Relaxed crystal structures

ErAu2 (I4/mmm), relaxed in r2SCAN:
{"group": "I4/mmm", "cell": {"a": 3.685, "c": 8.931}, "sites": [["Er", "2a", 0, 0, 0], ["Au", "4e", 0, 0, 0.3354]]}

ErCuH (R-3m), relaxed in r2SCAN:
{"group": "R-3m", "cell": {"a": 4.053, "c": 18.528}, "sites": [["Er", "6c", 0, 0, 0.094], ["H", "6c", 0, 0, 0.2189], ["Cu", "6c", 0, 0, 0.3258]]}

ErAuH (R-3m), relaxed in r2SCAN:
{"group": "R-3m", "cell": {"a": 3.741, "c": 25.492}, "sites": [["Er", "6c", 0, 0, 0.2782], ["H", "6c", 0, 0, 0.3633], ["Au", "6c", 0, 0, 0.1312]]}

Ca2ErH3 (P3m1), relaxed in r2SCAN:
{"group": "P3m1", "cell": {"a": 3.716, "c": 9.429}, "sites": [["Er", "1a", 0, 0, 0], ["Ca", "1c", "2/3", "1/3", 0.3149], ["Ca", "1b", "1/3", "2/3", 0.6805], ["H", "1b", "1/3", "2/3", -0.0614], ["H", "1c", "2/3", "1/3", 1.0719], ["H", "1a", 0, 0, 0.2272]]}

ErCu4Al (Cmmm), relaxed in r2SCAN:
{"group": "Cmmm", "cell": {"a": 5.031, "b": 8.586, "c": 4.111}, "sites": [["Er", "2a", 0, 0, 0], ["Cu", "4i", 0, 0.3323, 0], ["Cu", "4f", 0.25, 0.25, 0.5], ["Al", "2c", 0.5, 0, 0.5]]}

BaErCu3Zn (P3m1), relaxed in r2SCAN:
{"group": "P3m1", "cell": {"a": 4.378, "c": 7.791}, "sites": [["Er", "1a", 0, 0, 0], ["Ba", "1a", 0, 0, 0.512], ["Cu", "1b", "1/3", "2/3", 0.1874], ["Zn", "1c", "2/3", "1/3", 0.1973], ["Cu", "1b", "1/3", "2/3", 0.825], ["Cu", "1c", "2/3", "1/3", 0.8221]]}

Ba2ErCu3 (P3m1), relaxed in PBEsol:
{"group": "P3m1", "cell": {"a": 4.356, "c": 10.863}, "sites": [["Er", "1a", 0, 0, 0], ["Ba", "1a", 0, 0, 0.6696], ["Ba", "1c", "2/3", "1/3", 0.2899], ["Cu", "1b", "1/3", "2/3", 0.1099], ["Cu", "1b", "1/3", "2/3", 0.8728], ["Cu", "1c", "2/3", "1/3", 0.8685]]}

Ca2ErCu3 (P3m1), relaxed in r2SCAN:
{"group": "P3m1", "cell": {"a": 4.154, "c": 10.188}, "sites": [["Er", "1a", 0, 0, 0], ["Ca", "1a", 0, 0, 0.648], ["Ca", "1c", "2/3", "1/3", 0.3073], ["Cu", "1b", "1/3", "2/3", 0.1369], ["Cu", "1b", "1/3", "2/3", 0.8424], ["Cu", "1c", "2/3", "1/3", 0.8325]]}

Ca2ErCu3 (Amm2), relaxed in r2SCAN:
{"group": "Amm2", "cell": {"a": 3.871, "b": 3.661, "c": 19.619}, "sites": [["Er", "2a", 0, 0, 0], ["Cu", "2b", 0.5, 0, 0.5516], ["Cu", "2a", 0, 0, 0.6222], ["Ca", "2b", 0.5, 0, 0.1801], ["Ca", "2a", 0, 0, 0.8293], ["Cu", "2b", 0.5, 0, 0.4238]]}

Ca2ErCuH2 (P4mm), relaxed in r2SCAN:
{"group": "P4mm", "cell": {"a": 3.578, "c": 9.311}, "sites": [["Er", "1a", 0, 0, 0], ["Cu", "1b", 0.5, 0.5, 0.1701], ["Ca", "1a", 0, 0, 0.3672], ["Ca", "1b", 0.5, 0.5, 0.7179], ["H", "2c", 0.5, 0, 0.8627]]}

Ca2ErCu3 (Amm2), relaxed in PBEsol:
{"group": "Amm2", "cell": {"a": 3.851, "b": 3.618, "c": 19.143}, "sites": [["Er", "2a", 0, 0, 0], ["Cu", "2b", 0.5, 0, 0.552], ["Cu", "2a", 0, 0, 0.6255], ["Ca", "2b", 0.5, 0, 0.1816], ["Ca", "2a", 0, 0, 0.8275], ["Cu", "2b", 0.5, 0, 0.4216]]}
